Relaxed structures: Pb on CdS(0001)

The contact is strained to fit the semiconductor's face, in one or more orientations, and the learned potential PET-MAD chose the terminations. DFT then relaxed each cell, with the semiconductor's middle held.

A periodic cell with two interfaces (Cd35Pb35S41), relaxed in r2SCAN:
111
Lattice="0 7.2232 0 -10.4259 -3.6116 0 0.4587 1.008 41.366" pbc="T T T"
S -6.255 -1.204 1.277
S -8.341 2.408 1.277
S -4.17 2.408 1.277
S 0 2.408 1.277
S -2.085 6.019 1.277
Cd -8.341 0 2.111
Cd -4.17 0 2.111
Cd -6.255 3.612 2.111
Cd -2.085 3.612 2.111
Cd 0 7.223 2.111
S -8.341 0 4.666
S -4.17 0 4.666
S -6.255 3.612 4.666
S -2.085 3.612 4.666
S 0 7.223 4.666
Cd -6.255 -1.204 5.5
Cd -8.341 2.408 5.5
Cd -4.17 2.408 5.5
Cd 0 2.408 5.5
Cd -2.085 6.019 5.5
S -6.248 -1.21 8.047
S -2.079 6.013 8.045
S -8.339 2.409 8.05
S -4.162 2.417 8.053
S 0.011 2.408 8.05
Cd -8.329 -0.002 8.883
Cd -4.162 -0.001 8.867
Cd -6.254 3.607 8.889
Cd -2.072 3.609 8.889
Cd 0.001 7.221 8.883
S -8.273 0.038 11.43
S -4.158 0.053 11.404
S -6.281 3.619 11.444
S -2.014 3.646 11.447
S -0.06 7.262 11.427
Pb -8.406 2.448 12.808
Pb 0.089 2.447 12.829
Pb -4.152 2.454 12.751
Pb -6.203 -1.186 12.919
Pb -2.145 6.044 12.903
Pb -7.639 0.62 15.69
Pb -4.239 0.575 15.692
Pb -0.756 0.633 15.73
Pb -7.73 4.432 15.719
Pb -0.677 4.396 15.735
Pb -4.14 4.454 15.715
Pb -5.942 -1.116 18.049
Pb -5.88 2.5 18.011
Pb -2.486 2.466 18.047
Pb -9.511 -1.049 18.056
Pb -9.289 2.481 18.062
Pb -2.421 6.135 18.08
Pb -0.727 0.746 20.649
Pb -4.208 0.686 20.688
Pb -7.684 0.794 20.731
Pb -4.134 4.211 20.756
Pb -7.665 4.269 20.797
Pb -0.705 4.37 20.768
Pb -9.41 -1.139 23.043
Pb -5.957 -1.01 23.063
Pb -2.483 2.297 23.125
Pb -2.46 6.073 23.077
Pb -5.884 2.581 23.157
Pb -9.467 2.7 23.249
Pb -7.637 0.922 25.416
S -1.896 4.564 25.796
Pb -7.346 4.088 26.234
Pb -1.98 0.065 26.411
Pb 0.133 2.833 26.368
Pb -4.178 2.932 26.398
Pb -5.132 -0.665 26.494
S -7.874 3.467 29.002
S -9.982 -0.194 29.092
S -3.782 3.391 29.138
S -5.762 -0.217 29.162
S -1.645 7.051 29.15
Cd -7.878 1.058 29.812
Cd -9.938 -2.6 29.943
Cd -1.667 4.605 29.861
Cd -3.717 1.013 30.046
Cd -5.846 4.605 30.025
S -7.896 1.015 32.41
S -1.625 4.618 32.448
S -9.967 -2.605 32.495
S -3.716 1.01 32.575
S -5.811 4.62 32.56
Cd -9.965 -0.185 33.295
Cd -5.841 -0.175 33.31
Cd -7.899 3.388 33.315
Cd -3.694 3.439 33.316
Cd -1.617 7.007 33.309
S -9.967 -0.196 35.866
S -5.797 -0.196 35.866
S -7.882 3.416 35.866
S -3.712 3.416 35.866
S -1.627 7.027 35.866
Cd -9.967 -2.604 36.7
Cd -7.882 1.008 36.7
Cd -3.712 1.008 36.7
Cd -5.797 4.62 36.7
Cd -1.627 4.62 36.7
S -9.967 -2.604 39.254
S -7.882 1.008 39.254
S -3.712 1.008 39.254
S -5.797 4.62 39.254
S -1.627 4.62 39.254
Cd -9.967 -0.196 40.089
Cd -5.797 -0.196 40.089
Cd -7.882 3.416 40.089
Cd -3.712 3.416 40.089
Cd -1.627 7.027 40.089

A periodic cell with two interfaces (Cd21Pb18S25), relaxed in r2SCAN:
64
Lattice="0 7.2232 0 -6.2555 -3.6116 0 -0.2389 0.0144 39.3957" pbc="T T T"
S -6.255 -1.204 1.277
S -4.17 2.408 1.277
S -2.085 6.019 1.277
Cd -4.17 0 2.111
Cd -6.256 3.612 2.111
Cd -2.085 3.612 2.111
S -4.17 0 4.666
S -6.256 3.612 4.666
S -2.085 3.612 4.666
Cd -6.255 -1.204 5.5
Cd -4.17 2.408 5.5
Cd -2.085 6.019 5.5
S -6.275 -1.218 8.052
S -4.176 2.408 8.058
S -2.112 6.019 8.053
Cd -4.202 0 8.873
Cd -6.273 3.592 8.865
Cd -2.085 3.617 8.884
S -4.214 -0.04 11.428
S -6.287 3.614 11.425
S -2.108 3.606 11.438
Pb -4.297 2.321 12.811
Pb -2.001 5.976 12.826
Pb -6.299 -1.113 12.854
Pb -6.193 1.147 15.649
Pb -3.18 -0.333 15.939
Pb -2.937 3.255 15.875
Pb -6.318 -2.747 15.989
Pb -4.312 1.458 18.466
Pb -1.031 2.866 18.54
Pb -4.123 -2.247 18.64
Pb -1.113 6.485 18.898
Pb -2.227 1.401 21.31
Pb -5.236 -0.155 21.447
Pb -5.377 3.808 21.723
Pb -2.177 4.611 21.656
S -4.283 0.122 24.04
Pb -0.464 2.158 24.315
Pb -1.745 -0.888 24.402
Pb -3.825 2.753 24.42
S -0.252 2.371 27.127
S -2.285 5.952 27.105
S -4.415 2.432 27.154
Cd -4.393 -0.02 27.842
Cd -0.255 -0.011 28.022
Cd -2.31 3.567 28.031
S -4.397 -0.006 30.44
S -0.233 -0.005 30.559
S -2.313 3.608 30.565
Cd -2.342 -1.192 31.344
Cd -4.402 2.375 31.338
Cd -0.203 2.418 31.34
S -2.324 -1.189 33.895
S -4.409 2.422 33.895
S -0.239 2.422 33.895
Cd -4.409 0.014 34.73
Cd -0.239 0.014 34.73
Cd -2.324 3.626 34.73
S -4.409 0.014 37.284
S -0.239 0.014 37.284
S -2.324 3.626 37.284
Cd -2.324 -1.189 38.119
Cd -4.409 2.422 38.119
Cd -0.239 2.422 38.119

A periodic cell with two interfaces (Cd35Pb33S40), relaxed in r2SCAN:
108
Lattice="0 7.2232 0 -10.4259 -3.6116 0 -2.5976 -3.1291 40.5198" pbc="T T T"
S -10.426 -1.204 1.277
S -6.255 -1.204 1.277
S -8.341 2.408 1.277
S -4.17 2.408 1.277
S -2.085 6.019 1.277
Cd -10.426 -3.612 2.111
Cd -8.341 0 2.111
Cd -4.17 0 2.111
Cd -6.255 3.612 2.111
Cd -2.085 3.612 2.111
S -10.426 -3.612 4.666
S -8.341 0 4.666
S -4.17 0 4.666
S -6.255 3.612 4.666
S -2.085 3.612 4.666
Cd -10.426 -1.204 5.5
Cd -6.255 -1.204 5.5
Cd -8.341 2.408 5.5
Cd -4.17 2.408 5.5
Cd -2.085 6.019 5.5
S -10.425 -1.215 8.039
S -8.357 2.404 8.049
S -4.172 2.4 8.037
S -6.238 -1.206 8.05
S -2.086 6.01 8.063
Cd -8.339 -0.01 8.839
Cd -6.259 3.602 8.84
Cd -2.086 3.593 8.849
Cd -10.433 -3.607 8.896
Cd -4.163 0.008 8.893
S -10.454 -3.603 11.441
S -8.308 -0.098 11.384
S -4.128 0.023 11.44
S -6.273 3.515 11.383
S -2.081 3.461 11.405
Pb -10.386 1.074 12.729
Pb -4.195 4.686 12.735
Pb -8.368 -2.471 12.813
Pb -6.194 1.135 12.837
Pb -2.083 1.179 12.946
Pb -4.641 2.727 15.547
Pb -9.922 -0.907 15.56
Pb -4.681 -0.72 15.582
Pb -9.948 2.916 15.581
Pb -7.249 -2.603 16.936
Pb -7.334 1.009 16.94
Pb -2.074 4.578 16.857
Pb -2.128 0.986 17.084
Pb -9.845 -4.447 18.821
Pb -9.912 -0.747 18.799
Pb -4.699 2.854 18.795
Pb -4.707 -0.846 18.855
Pb -2.053 4.621 20.447
Pb -7.305 -2.607 20.535
Pb -7.27 1.005 20.469
Pb -2.122 0.985 20.524
Pb -9.835 -4.346 22.171
Pb -9.989 -0.843 22.154
Pb -4.744 2.822 22.183
Pb -4.654 -0.733 22.271
Pb -2.141 4.47 24.018
Pb -7.261 -2.787 24.098
Pb -7.239 1.004 24.084
Pb -2.045 1.013 24.115
Pb -9.804 -4.497 25.641
Pb -9.984 -0.817 25.655
Pb -4.684 2.724 25.656
Pb -4.693 -0.86 25.861
S -6.712 -0.684 28.121
S -2.682 -0.69 28.114
S -8.903 -4.309 28.291
S -10.915 -0.698 28.289
S -4.695 2.891 28.413
Cd -6.806 -3.034 29.047
Cd -2.585 4.186 29.048
Cd -11.038 -3.127 29.075
Cd -8.781 0.488 29.083
Cd -4.695 0.455 29.217
S -10.956 -3.13 31.635
S -6.787 -3.123 31.623
S -8.85 0.481 31.642
S -2.591 4.101 31.624
S -4.688 0.484 31.737
Cd -8.863 -4.331 32.453
Cd -10.942 -0.721 32.453
Cd -6.789 -0.735 32.474
Cd -2.588 -0.735 32.475
Cd -4.689 2.927 32.452
S -8.853 -4.333 35.02
S -10.938 -0.721 35.02
S -6.768 -0.721 35.02
S -2.598 -0.721 35.02
S -4.683 2.89 35.02
Cd -10.938 -3.129 35.854
Cd -6.768 -3.129 35.854
Cd -8.853 0.482 35.854
Cd -4.683 0.482 35.854
Cd -2.598 4.094 35.854
S -10.938 -3.129 38.408
S -6.768 -3.129 38.408
S -8.853 0.482 38.408
S -4.683 0.482 38.408
S -2.598 4.094 38.408
Cd -8.853 -4.333 39.243
Cd -10.938 -0.721 39.243
Cd -6.768 -0.721 39.243
Cd -2.598 -0.721 39.243
Cd -4.683 2.89 39.243
